Relaxed structures from a DFT study of As on S's site in free-standing monolayer 1T-HfS2

They can include metastable forms and reference structures, such as a clean host or a free molecule. Learned potentials proposed many of the starting structures, and made any amorphous part.

A slab (AsHf36S71, charge -1), relaxed in r2SCAN+rVV10:
108
Lattice="21.7999 0 0 -10.8999 18.8793 0 0 0 19" pbc="T T F"
S 5.437 1.04 7.932
S 9.079 1.042 7.901
S 12.721 1.042 7.901
S 16.364 1.04 7.931
S 7.26 4.188 7.9
S 10.9 4.189 7.888
S 14.54 4.188 7.899
S -1.803 7.335 7.929
S 1.803 7.334 7.93
S 5.44 7.339 7.899
S 9.08 7.34 7.88
S 12.72 7.34 7.88
S 16.359 7.34 7.898
S -3.625 10.489 7.899
S 0 10.485 7.91
S 3.626 10.488 7.9
S 7.261 10.492 7.888
S 10.9 10.493 7.881
S 14.538 10.492 7.888
S -5.446 13.643 7.901
S -1.815 13.636 7.901
S 1.816 13.636 7.901
S 5.447 13.643 7.901
S 9.081 13.644 7.9
S 12.72 13.644 7.901
S -7.265 16.798 7.933
S -3.636 16.783 7.912
S 0 16.78 7.902
S 3.637 16.784 7.912
S 7.266 16.798 7.932
S 1.807 1.054 8.015
S 19.993 1.054 8.015
S 0 4.184 8.014
S 3.604 4.178 7.959
S 18.197 4.177 7.958
S 10.901 16.815 7.959
Hf 10.901 0.003 9.337
Hf 9.075 3.145 9.329
Hf 12.723 3.146 9.329
Hf 16.374 3.149 9.35
Hf -3.622 6.27 9.349
Hf 7.261 6.289 9.322
Hf 10.9 6.291 9.313
Hf 14.539 6.291 9.322
Hf -5.446 9.435 9.328
Hf 5.446 9.434 9.33
Hf 9.081 9.441 9.313
Hf 12.718 9.442 9.313
Hf -7.269 12.595 9.331
Hf -3.635 12.585 9.337
Hf 0.001 12.583 9.34
Hf 3.636 12.585 9.337
Hf 7.27 12.595 9.33
Hf 10.9 12.595 9.324
Hf -1.819 15.734 9.341
Hf 1.82 15.734 9.341
Hf 3.62 0.008 9.407
Hf 7.261 0.004 9.356
Hf 14.541 0.005 9.355
Hf 18.181 0.009 9.406
Hf 5.422 3.146 9.351
Hf 0.001 6.279 9.404
Hf 3.623 6.27 9.352
Hf -1.818 9.431 9.352
Hf 1.818 9.431 9.352
Hf -5.457 15.736 9.356
Hf 5.459 15.736 9.355
Hf -9.098 15.756 9.35
Hf 9.099 15.757 9.35
Hf 0.001 0.056 9.515
Hf -1.774 3.122 9.513
Hf 1.77 3.122 9.511
S 10.9 8.391 10.749
S 7.284 2.102 10.781
S 10.901 2.101 10.767
S 14.516 2.102 10.78
S 9.088 5.25 10.759
S 5.466 5.254 10.784
S 12.712 5.25 10.758
S 16.333 5.254 10.783
S -3.645 8.404 10.779
S 0 8.42 10.805
S 3.645 8.404 10.78
S 7.274 8.392 10.759
S 14.527 8.392 10.759
S -5.452 11.535 10.767
S -1.818 11.545 10.778
S 1.819 11.545 10.778
S 5.453 11.535 10.767
S 9.086 11.53 10.76
S 12.715 11.53 10.76
S -7.261 14.667 10.782
S -3.626 14.678 10.78
S 0 14.683 10.776
S 3.627 14.678 10.78
S 7.261 14.667 10.781
S 10.9 14.665 10.785
S -5.424 17.816 10.808
S -1.808 17.828 10.78
S 1.809 17.828 10.78
S 5.425 17.816 10.807
S 3.698 2.086 10.854
S 18.102 2.087 10.853
S -1.839 5.306 10.851
S 1.837 5.306 10.852
S -9.041 17.781 10.853
S 9.041 17.78 10.853
As 0.001 2.098 11.12

A slab (AsHf36S71, charge -2, net moment 1 μB), relaxed in r2SCAN+rVV10:
108
Lattice="21.7999 0 0 -10.8999 18.8793 0 0 0 19" pbc="T T F"
S 5.438 1.041 7.936
S 9.079 1.042 7.899
S 12.723 1.043 7.902
S 16.365 1.041 7.929
S 7.262 4.189 7.9
S 10.902 4.19 7.891
S 14.541 4.189 7.897
S -1.802 7.336 7.926
S 1.806 7.335 7.931
S 5.443 7.341 7.898
S 9.082 7.341 7.884
S 12.721 7.341 7.877
S 16.361 7.341 7.901
S -3.625 10.49 7.895
S 0.002 10.487 7.911
S 3.627 10.489 7.897
S 7.264 10.494 7.892
S 10.902 10.494 7.879
S 14.54 10.494 7.892
S -5.446 13.643 7.898
S -1.813 13.637 7.903
S 1.817 13.636 7.897
S 5.449 13.643 7.904
S 9.083 13.643 7.901
S 12.721 13.645 7.906
S -7.265 16.797 7.932
S -3.635 16.785 7.916
S 0.001 16.78 7.897
S 3.639 16.784 7.914
S 7.268 16.796 7.931
S 1.808 1.054 8.015
S 19.995 1.054 8.016
S 0.003 4.184 8.012
S 3.606 4.179 7.962
S 18.198 4.178 7.959
S 10.901 16.816 7.965
Hf 10.901 0.001 9.339
Hf 9.077 3.145 9.334
Hf 12.723 3.146 9.333
Hf 7.262 6.291 9.328
Hf 10.901 6.292 9.319
Hf 14.537 6.294 9.325
Hf -5.446 9.437 9.333
Hf 5.447 9.435 9.333
Hf 9.084 9.442 9.319
Hf 12.72 9.443 9.319
Hf -7.268 12.593 9.337
Hf -3.634 12.585 9.34
Hf -0.001 12.583 9.342
Hf 3.635 12.585 9.34
Hf 7.27 12.594 9.335
Hf 10.902 12.592 9.332
Hf -1.82 15.733 9.342
Hf 1.819 15.733 9.342
Hf 3.624 0.005 9.412
Hf 7.263 0.003 9.361
Hf 14.54 0.004 9.356
Hf 18.181 0.007 9.407
Hf 5.425 3.146 9.355
Hf 16.373 3.151 9.352
Hf -0.002 6.283 9.406
Hf 3.624 6.273 9.355
Hf 18.175 6.273 9.351
Hf -1.819 9.434 9.354
Hf 1.818 9.432 9.354
Hf -5.455 15.732 9.36
Hf 5.457 15.735 9.358
Hf -9.095 15.752 9.355
Hf 9.1 15.753 9.357
Hf 0.003 0.053 9.517
Hf -1.773 3.122 9.512
Hf 1.772 3.123 9.514
S 7.283 2.102 10.786
S 10.901 2.1 10.776
S 14.516 2.101 10.783
S 9.088 5.25 10.769
S 12.712 5.249 10.763
S 5.465 5.254 10.788
S 16.334 5.254 10.791
S -3.645 8.402 10.782
S -0.001 8.421 10.812
S 3.644 8.403 10.783
S 7.273 8.392 10.769
S 10.899 8.389 10.755
S 14.527 8.392 10.77
S -5.453 11.534 10.772
S -1.818 11.544 10.788
S 1.818 11.543 10.781
S 5.451 11.535 10.776
S 9.084 11.529 10.766
S 12.715 11.529 10.773
S -7.262 14.667 10.788
S -3.626 14.677 10.791
S -0.001 14.683 10.778
S 3.626 14.678 10.788
S 7.26 14.667 10.787
S 10.9 14.665 10.797
S -5.425 17.815 10.817
S -1.809 17.828 10.784
S 1.808 17.828 10.787
S 5.424 17.816 10.809
S 3.697 2.087 10.86
S 18.103 2.087 10.857
S -1.838 5.305 10.852
S 1.837 5.306 10.857
S -9.043 17.781 10.858
S 9.04 17.781 10.86
As -0.001 2.099 11.123

A slab (AsHf36S71, charge -2, net moment 1 μB), relaxed in r2SCAN+rVV10:
108
Lattice="21.7999 0 0 -10.8999 18.8793 0 0 0 19" pbc="T T F"
S 5.436 1.041 7.933
S 9.077 1.042 7.904
S 12.721 1.042 7.899
S 16.362 1.041 7.936
S 7.26 4.19 7.898
S 10.899 4.19 7.891
S 14.539 4.189 7.898
S -1.803 7.336 7.935
S 1.802 7.336 7.931
S 5.439 7.34 7.903
S 9.079 7.341 7.877
S 12.719 7.341 7.882
S 16.359 7.341 7.899
S -3.625 10.489 7.898
S -0.001 10.486 7.915
S 3.625 10.489 7.896
S 7.26 10.493 7.891
S 10.899 10.494 7.875
S 14.538 10.494 7.891
S -5.447 13.644 7.903
S -1.815 13.637 7.898
S 1.814 13.637 7.903
S 5.446 13.643 7.897
S 9.08 13.646 7.903
S 12.719 13.645 7.899
S -7.266 16.798 7.931
S -3.637 16.785 7.915
S 0 16.781 7.897
S 3.636 16.785 7.915
S 7.265 16.798 7.93
S 1.807 1.055 8.019
S 19.992 1.055 8.017
S 0 4.185 8.017
S 3.603 4.178 7.964
S 18.195 4.179 7.964
S 10.9 16.817 7.964
Hf 10.901 0.001 9.341
Hf 9.076 3.146 9.333
Hf 12.723 3.145 9.333
Hf 7.262 6.293 9.326
Hf 10.899 6.292 9.317
Hf 14.538 6.291 9.327
Hf -5.446 9.436 9.333
Hf 5.446 9.436 9.333
Hf 9.08 9.442 9.317
Hf 12.717 9.442 9.317
Hf -7.269 12.593 9.334
Hf -3.634 12.586 9.34
Hf 0.002 12.584 9.342
Hf 3.636 12.585 9.341
Hf 7.268 12.593 9.333
Hf 10.898 12.589 9.327
Hf -1.817 15.732 9.342
Hf 1.821 15.733 9.342
Hf 3.621 0.007 9.409
Hf 7.262 0.004 9.359
Hf 14.54 0.003 9.359
Hf 18.179 0.002 9.41
Hf 5.424 3.15 9.356
Hf 16.375 3.147 9.356
Hf -3.623 6.273 9.357
Hf 0 6.286 9.41
Hf 3.623 6.273 9.356
Hf -1.817 9.435 9.359
Hf 1.82 9.436 9.358
Hf -5.455 15.735 9.358
Hf 5.456 15.732 9.359
Hf 9.099 15.751 9.354
Hf 12.702 15.75 9.355
Hf 0.001 0.052 9.516
Hf -1.774 3.122 9.517
Hf 1.771 3.124 9.517
S 7.286 2.1 10.785
S 10.901 2.1 10.776
S 14.516 2.101 10.785
S 9.09 5.249 10.763
S 12.712 5.249 10.767
S 5.467 5.254 10.793
S 16.334 5.254 10.789
S -3.645 8.403 10.785
S 0.001 8.421 10.817
S 3.647 8.403 10.785
S 7.274 8.393 10.771
S 10.901 8.389 10.753
S 14.526 8.392 10.769
S -5.452 11.535 10.775
S -1.817 11.544 10.784
S 1.819 11.546 10.79
S 5.454 11.534 10.771
S 9.086 11.53 10.77
S 12.716 11.529 10.764
S -7.26 14.665 10.785
S -3.625 14.677 10.789
S 0.002 14.683 10.779
S 3.627 14.677 10.791
S 7.262 14.666 10.785
S 10.9 14.663 10.795
S -5.423 17.814 10.811
S -1.807 17.827 10.787
S 1.81 17.827 10.783
S 5.424 17.814 10.815
S 3.699 2.086 10.861
S 18.102 2.086 10.861
S -1.838 5.305 10.86
S 1.84 5.304 10.857
S -9.041 17.78 10.86
S 9.043 17.78 10.857
As 0.001 2.097 11.125

A slab (AsHf36S71, charge +2, net moment 1 μB), relaxed in HSE06:
108
Lattice="21.8967 0 0 -10.9484 18.9631 0 0 0 19" pbc="T T F"
S 1.893 1.104 7.718
S 20.041 1.141 7.771
S 10.978 16.715 7.774
S 5.57 1.117 7.865
S 16.373 1.114 7.93
S -0.001 4.173 7.941
S 3.739 4.284 7.886
S 18.088 4.34 7.866
S -7.326 16.842 7.941
S 7.282 16.843 7.876
S 9.153 1.095 7.986
S 12.762 1.102 7.999
S 7.362 4.279 7.998
S -1.854 7.387 8.03
S 1.834 7.373 8.015
S -0.007 10.531 8.031
S 3.651 10.523 8.036
S 9.133 13.644 7.994
S 12.772 13.641 8.018
S -5.499 13.679 8.046
S -1.835 13.688 8.019
S 1.815 13.687 8.006
S 5.47 13.673 7.985
S -3.645 16.856 7.968
S -0.003 16.868 7.987
S 3.63 16.865 7.951
S 10.965 4.267 8.059
S 14.569 4.272 8.052
S 5.486 7.387 8.052
S 9.144 7.404 8.092
S 12.77 7.41 8.123
S 16.388 7.412 8.088
S -3.675 10.536 8.071
S 7.31 10.52 8.059
S 10.957 10.537 8.106
S 14.579 10.552 8.115
Hf 10.934 18.898 8.885
Hf 19.835 3.302 9.081
Hf 3.748 0.06 9.167
Hf 1.98 3.201 9.153
Hf 18.217 -0.001 9.262
Hf 12.753 15.702 9.305
Hf 9.093 15.793 9.324
Hf 7.346 0.006 9.38
Hf 10.961 0.007 9.419
Hf 5.563 3.199 9.364
Hf 16.33 3.168 9.449
Hf -0.002 6.321 9.402
Hf 3.638 12.648 9.443
Hf 7.281 12.651 9.443
Hf -5.462 15.82 9.407
Hf -1.818 15.81 9.419
Hf 1.819 15.806 9.414
Hf 5.457 15.805 9.358
Hf 3.636 18.96 9.375
Hf 9.15 3.18 9.461
Hf 12.748 3.179 9.482
Hf 10.949 6.346 9.549
Hf -3.691 6.409 9.501
Hf 3.669 6.366 9.47
Hf 7.316 6.351 9.504
Hf -5.49 9.515 9.534
Hf -1.818 9.503 9.467
Hf 1.816 9.489 9.459
Hf 5.475 9.504 9.486
Hf 9.117 9.489 9.536
Hf -7.282 12.642 9.546
Hf 10.913 12.624 9.52
Hf -3.642 12.662 9.47
Hf 0 12.653 9.458
Hf 14.576 6.348 9.553
Hf 12.764 9.498 9.576
S 9.217 18.008 10.585
S 3.654 2.105 10.69
S 18.35 2.126 10.693
S -9.207 18.218 10.706
S 7.284 2.106 10.835
S -1.826 5.138 10.761
S 1.806 5.125 10.771
S 3.668 14.783 10.837
S 7.315 14.815 10.808
S -7.352 14.851 10.85
S 10.944 14.853 10.815
S -1.835 17.928 10.843
S 1.844 17.921 10.84
S 5.528 17.944 10.764
S -5.528 17.983 10.75
S 10.946 2.098 10.893
S 14.612 2.084 10.877
S 5.463 5.236 10.868
S 16.441 5.246 10.911
S 9.111 5.258 10.935
S -3.632 8.436 10.943
S -0.001 8.377 10.876
S 3.631 8.414 10.908
S 7.279 8.441 10.945
S -1.82 11.6 10.901
S 1.823 11.592 10.886
S 5.466 11.617 10.894
S 9.095 11.635 10.937
S -3.666 14.798 10.867
S 0 14.773 10.864
S 12.77 5.257 10.961
S 10.932 8.446 10.988
S 14.606 8.447 10.987
S -5.461 11.628 10.957
S 12.758 11.641 10.967
As 0.674 1.205 11.282

A slab (AsHf36S71, charge +1, net moment 2 μB), relaxed in HSE06:
108
Lattice="21.8967 0 0 -10.9484 18.9631 0 0 0 19" pbc="T T F"
S 1.838 1.046 7.836
S 20.058 1.041 7.833
S 0.003 4.234 7.83
S 3.728 4.261 7.91
S 18.169 4.26 7.911
S 10.948 16.766 7.909
S 5.504 1.072 7.972
S 9.135 1.072 8.041
S 12.765 1.072 8.044
S 16.394 1.071 7.977
S -1.854 7.392 7.975
S 1.857 7.393 7.974
S -3.669 10.534 8.042
S 0.001 10.542 8.016
S 3.671 10.535 8.043
S -5.484 13.677 8.039
S -1.828 13.693 8.034
S 1.831 13.693 8.037
S 5.485 13.678 8.043
S 12.768 13.67 8.048
S -7.299 16.822 7.971
S 7.3 16.82 7.975
S -3.642 16.853 8.012
S 0.002 16.862 8.036
S 3.645 16.853 8.017
S 7.319 4.232 8.051
S 10.95 4.231 8.083
S 14.58 4.231 8.055
S 5.5 7.383 8.052
S 9.134 7.379 8.103
S 12.766 7.379 8.104
S 16.399 7.382 8.054
S 7.315 10.526 8.081
S 10.949 10.524 8.101
S 14.584 10.525 8.081
S 9.13 13.67 8.05
Hf 20.013 3.196 9.147
Hf 1.889 3.2 9.152
Hf 10.948 18.886 9.153
Hf 0.002 6.334 9.337
Hf -7.289 18.958 9.337
Hf 7.29 18.957 9.34
Hf 5.498 3.156 9.44
Hf 16.402 3.157 9.444
Hf -3.656 6.342 9.443
Hf 3.659 6.344 9.442
Hf -1.822 9.489 9.439
Hf 1.825 9.489 9.439
Hf -9.107 15.783 9.439
Hf -5.467 15.801 9.434
Hf 5.468 15.8 9.44
Hf 9.109 15.784 9.441
Hf -3.644 18.958 9.435
Hf 3.645 18.958 9.441
Hf 10.949 -0.002 9.474
Hf 9.13 3.162 9.499
Hf 12.768 3.161 9.503
Hf 7.305 6.324 9.516
Hf 10.95 6.323 9.544
Hf 14.595 6.324 9.52
Hf -5.477 9.486 9.5
Hf 5.479 9.486 9.5
Hf 9.126 9.48 9.542
Hf 12.772 9.48 9.543
Hf -7.295 12.636 9.496
Hf -3.647 12.643 9.472
Hf 0.001 12.645 9.463
Hf 3.649 12.643 9.475
Hf 7.298 12.636 9.499
Hf 10.949 12.636 9.515
Hf -1.822 15.802 9.462
Hf 1.823 15.801 9.464
S 3.543 2.119 10.747
S 18.36 2.117 10.748
S -1.776 5.167 10.747
S 1.782 5.17 10.749
S -9.186 17.995 10.747
S 9.188 17.994 10.749
S 0.002 8.377 10.838
S -5.518 17.935 10.834
S 5.52 17.935 10.839
S 7.266 2.095 10.892
S 10.948 2.097 10.927
S 14.633 2.096 10.896
S 5.436 5.244 10.89
S 16.464 5.245 10.892
S -3.622 8.405 10.895
S 3.625 8.405 10.895
S -5.465 11.595 10.925
S -1.819 11.575 10.892
S 1.821 11.574 10.893
S 5.467 11.594 10.926
S 0 14.75 10.897
S -7.305 14.784 10.89
S -3.66 14.762 10.889
S 3.661 14.761 10.894
S 7.307 14.782 10.894
S 10.95 14.794 10.888
S -1.841 17.913 10.891
S 1.84 17.913 10.894
S 9.111 5.254 10.953
S 12.786 5.254 10.955
S 7.282 8.424 10.953
S 10.949 8.429 10.978
S 14.617 8.425 10.954
S 9.12 11.606 10.952
S 12.78 11.607 10.951
As -0.005 2.117 11.17

A slab (AsHf36S71, charge +1), relaxed in HSE06:
108
Lattice="21.8967 0 0 -10.9484 18.9631 0 0 0 19" pbc="T T F"
S 1.92 1.107 7.847
S 19.976 1.157 7.901
S 3.744 4.283 7.943
S 7.266 16.843 7.938
S 11.011 16.789 7.913
S 5.5 1.066 8.04
S 7.396 4.252 8.024
S 5.512 7.4 8.023
S 3.636 10.533 8.049
S 7.329 10.515 8.042
S 12.809 13.545 8.016
S 9.152 13.633 8.009
S 5.454 13.676 8.003
S 3.605 16.862 8.035
S 9.115 1.05 8.102
S 12.751 1.071 8.1
S 16.377 1.095 8.055
S -0.03 4.211 8.07
S 10.995 4.227 8.119
S 1.807 7.387 8.058
S 9.189 7.384 8.082
S -0.034 10.533 8.122
S 10.998 10.506 8.12
S -1.859 13.697 8.144
S 1.784 13.691 8.078
S -3.692 16.858 8.141
S -0.044 16.858 8.107
S 14.623 4.231 8.169
S 18.251 4.221 8.156
S -1.853 7.359 8.177
S 12.825 7.371 8.181
S 16.456 7.351 8.224
S -3.665 10.523 8.198
S 14.628 10.51 8.201
S -5.492 13.691 8.185
S -7.36 16.915 8.165
Hf 21.846 0.039 9.052
Hf 1.901 3.211 9.307
Hf 12.753 15.556 9.278
Hf 5.515 3.21 9.395
Hf 3.689 6.352 9.446
Hf 7.283 12.644 9.427
Hf 5.452 15.79 9.411
Hf 9.098 15.803 9.36
Hf 7.27 18.929 9.401
Hf 10.944 0.003 9.539
Hf 3.65 0.138 9.471
Hf 20.03 3.143 9.483
Hf 9.138 3.172 9.523
Hf 0.036 6.319 9.529
Hf 7.324 6.332 9.475
Hf 1.833 9.485 9.505
Hf 5.483 9.494 9.467
Hf 9.121 9.456 9.517
Hf 3.637 12.64 9.475
Hf 10.894 12.57 9.539
Hf 1.805 15.801 9.504
Hf 3.636 18.952 9.487
Hf 7.301 0.029 9.554
Hf 16.409 3.13 9.59
Hf 12.773 3.154 9.57
Hf 10.969 6.315 9.571
Hf 14.611 6.3 9.647
Hf -1.807 9.477 9.594
Hf 12.783 9.457 9.627
Hf -7.252 12.577 9.641
Hf -0.005 12.645 9.554
Hf -3.64 12.652 9.6
Hf -5.503 15.833 9.585
Hf -1.847 15.815 9.567
Hf -3.628 6.311 9.669
Hf -5.453 9.45 9.65
S 9.169 17.923 10.689
S 3.727 2.234 10.841
S 7.317 14.77 10.83
S 10.961 14.808 10.83
S 18.297 2.024 10.921
S 7.29 2.153 10.926
S 1.884 5.23 10.863
S 5.496 5.292 10.879
S 3.675 8.427 10.908
S 7.295 8.438 10.925
S 1.846 11.588 10.944
S 5.485 11.603 10.891
S 9.087 11.605 10.939
S -7.421 14.797 10.939
S 3.671 14.754 10.894
S 1.831 17.9 10.944
S 5.499 17.884 10.865
S 10.945 2.103 10.978
S 14.605 2.058 10.986
S -1.741 5.156 10.994
S 12.766 5.245 11.032
S 9.112 5.277 10.957
S 0.044 8.406 10.979
S 10.924 8.427 11.005
S -1.81 11.595 11.018
S 12.739 11.602 11.012
S -3.683 14.78 11.016
S 0 14.76 10.972
S -1.844 17.93 10.985
S -5.561 17.98 10.954
S -9.449 18.764 11.02
S 16.445 5.218 11.06
S -3.611 8.413 11.077
S 14.603 8.418 11.074
S -5.464 11.593 11.073
As 0.363 1.825 11.153

A slab (AsHf36S71, net moment 1 μB), relaxed in HSE06:
108
Lattice="21.8967 0 0 -10.9484 18.9631 0 0 0 19" pbc="T T F"
S 5.482 1.047 7.918
S 16.407 1.048 7.92
S 20.046 1.046 7.897
S 1.836 1.054 7.908
S 9.125 1.052 7.927
S 12.765 1.053 7.927
S 0 4.202 7.929
S 3.683 4.23 7.908
S 7.32 4.224 7.922
S 10.953 4.224 7.935
S 14.589 4.224 7.939
S 18.232 4.217 7.934
S 1.825 7.37 7.935
S 5.484 7.384 7.934
S 9.135 7.387 7.944
S -0.006 10.525 7.95
S 3.649 10.53 7.943
S 1.819 13.685 7.942
S 5.474 13.687 7.942
S -3.654 16.847 7.942
S -0.007 16.848 7.936
S 3.642 16.847 7.93
S 7.294 16.846 7.934
S 10.947 16.862 7.942
S -1.833 7.362 7.959
S 12.78 7.386 7.958
S 16.431 7.372 7.968
S -3.654 10.527 7.967
S 7.306 10.54 7.95
S 10.957 10.547 7.967
S 14.601 10.54 7.974
S -5.481 13.69 7.966
S -1.832 13.685 7.951
S 9.13 13.701 7.959
S 12.771 13.712 7.976
S -7.308 16.85 7.956
Hf -0.015 0.024 9.311
Hf 20.055 3.133 9.33
Hf 1.85 3.157 9.328
Hf 5.483 3.163 9.343
Hf 3.657 0.013 9.363
Hf 7.302 0.002 9.362
Hf 16.415 3.149 9.361
Hf 9.126 3.161 9.361
Hf 12.771 3.159 9.366
Hf 0.009 6.306 9.366
Hf 3.661 6.315 9.36
Hf 7.308 6.323 9.365
Hf 10.951 6.322 9.378
Hf 14.596 6.317 9.39
Hf 18.246 6.307 9.403
Hf -5.473 9.478 9.407
Hf -1.822 9.47 9.39
Hf 1.827 9.473 9.376
Hf 5.477 9.48 9.377
Hf 9.126 9.486 9.388
Hf 12.773 9.485 9.403
Hf -7.3 12.647 9.408
Hf -3.65 12.639 9.395
Hf -0.002 12.634 9.381
Hf 3.647 12.637 9.376
Hf 7.298 12.645 9.383
Hf 10.946 12.651 9.404
Hf -9.127 15.818 9.408
Hf -5.475 15.808 9.385
Hf -1.827 15.799 9.376
Hf 1.819 15.797 9.368
Hf 5.467 15.8 9.365
Hf 9.113 15.815 9.385
Hf -0.003 18.961 9.364
Hf 3.639 18.959 9.357
Hf 7.281 18.96 9.363
S 3.681 2.11 10.781
S 7.305 2.109 10.789
S 10.947 2.104 10.797
S 14.589 2.098 10.795
S 18.223 2.094 10.785
S -1.8 5.214 10.805
S 16.42 5.249 10.817
S 1.835 5.256 10.789
S 5.483 5.263 10.791
S 9.124 5.265 10.802
S 12.77 5.26 10.813
S -3.642 8.413 10.832
S 0.007 8.41 10.81
S 3.653 8.419 10.804
S 7.3 8.425 10.81
S 10.946 8.425 10.823
S 14.597 8.422 10.832
S -5.473 11.589 10.836
S -1.822 11.581 10.821
S 1.825 11.58 10.81
S 5.472 11.588 10.811
S 9.118 11.593 10.825
S 12.771 11.594 10.837
S -0.001 14.746 10.808
S 3.645 14.747 10.803
S -7.302 14.767 10.833
S -3.649 14.752 10.818
S 7.29 14.758 10.811
S 10.939 14.769 10.828
S -5.474 17.921 10.803
S -1.826 17.911 10.8
S 1.82 17.906 10.796
S 5.463 17.907 10.795
S 9.125 17.937 10.786
S -9.155 17.972 10.798
As 0.033 2.171 11.103

A slab (AsHf36S71, net moment 1 μB), relaxed in HSE06:
108
Lattice="21.8967 0 0 -10.9484 18.9631 0 0 0 19" pbc="T T F"
S 1.911 1.109 7.848
S 19.983 1.149 7.878
S 3.739 4.286 7.933
S 7.27 16.839 7.932
S 11.007 16.791 7.918
S 5.494 1.07 8.015
S 16.382 1.09 8.022
S 7.39 4.258 7.998
S 1.81 7.391 8.039
S 5.51 7.408 8.011
S 9.183 7.394 8.044
S 3.639 10.538 8.041
S 7.323 10.524 8.031
S 9.146 13.641 8.005
S 12.804 13.56 7.99
S 5.457 13.676 7.993
S 3.609 16.856 8.015
S 9.114 1.051 8.067
S 12.752 1.069 8.054
S -0.02 4.214 8.05
S 10.991 4.23 8.073
S 14.624 4.232 8.118
S 18.253 4.223 8.111
S -1.845 7.364 8.144
S 12.823 7.379 8.132
S -0.028 10.538 8.099
S 10.994 10.515 8.092
S -1.857 13.699 8.111
S 1.79 13.692 8.064
S -3.694 16.858 8.114
S -0.04 16.855 8.08
S 16.459 7.359 8.165
S -3.659 10.53 8.162
S 14.627 10.518 8.159
S -5.49 13.699 8.157
S -7.364 16.915 8.157
Hf 21.84 0.038 9.064
Hf 1.903 3.215 9.307
Hf 12.752 15.554 9.282
Hf 5.52 3.216 9.381
Hf 20.025 3.151 9.445
Hf 3.69 6.359 9.435
Hf 7.288 12.646 9.43
Hf 5.452 15.791 9.405
Hf 9.099 15.803 9.364
Hf 7.267 18.931 9.386
Hf 7.305 0.028 9.524
Hf 10.945 0.005 9.503
Hf 3.655 0.141 9.461
Hf 16.407 3.136 9.544
Hf 9.141 3.176 9.485
Hf 12.774 3.161 9.521
Hf 0.033 6.323 9.51
Hf 7.332 6.341 9.454
Hf 10.973 6.322 9.528
Hf 1.831 9.491 9.493
Hf 5.486 9.499 9.462
Hf 9.125 9.463 9.496
Hf -0.008 12.648 9.534
Hf 3.638 12.643 9.47
Hf 10.897 12.572 9.524
Hf -1.848 15.814 9.541
Hf 1.804 15.802 9.484
Hf 3.635 18.955 9.455
Hf -3.635 6.321 9.623
Hf 14.612 6.307 9.594
Hf -5.455 9.458 9.609
Hf -1.81 9.482 9.566
Hf 12.785 9.462 9.587
Hf -7.253 12.579 9.608
Hf -3.645 12.652 9.573
Hf -5.504 15.833 9.565
S 9.158 17.927 10.692
S 3.733 2.237 10.831
S 7.313 14.773 10.833
S 10.959 14.802 10.831
S 18.292 2.039 10.889
S 10.949 2.109 10.937
S 14.603 2.067 10.945
S 7.299 2.155 10.898
S 1.881 5.236 10.853
S 5.502 5.296 10.867
S 9.121 5.277 10.923
S 3.672 8.429 10.9
S 7.299 8.439 10.91
S 1.841 11.592 10.94
S 5.484 11.603 10.889
S 9.094 11.603 10.94
S -7.412 14.791 10.928
S 3.665 14.759 10.886
S 1.829 17.908 10.916
S 5.493 17.894 10.855
S -5.554 17.983 10.936
S -1.75 5.158 10.968
S 12.77 5.249 10.993
S 16.441 5.222 11.013
S -3.615 8.413 11.039
S 0.037 8.409 10.958
S 10.932 8.425 10.973
S 14.603 8.416 11.03
S -1.815 11.594 10.993
S 12.746 11.593 10.985
S -3.683 14.78 10.993
S -0.002 14.764 10.954
S -1.842 17.934 10.962
S -9.444 18.767 11.021
S -5.467 11.591 11.053
As 0.359 1.831 11.152
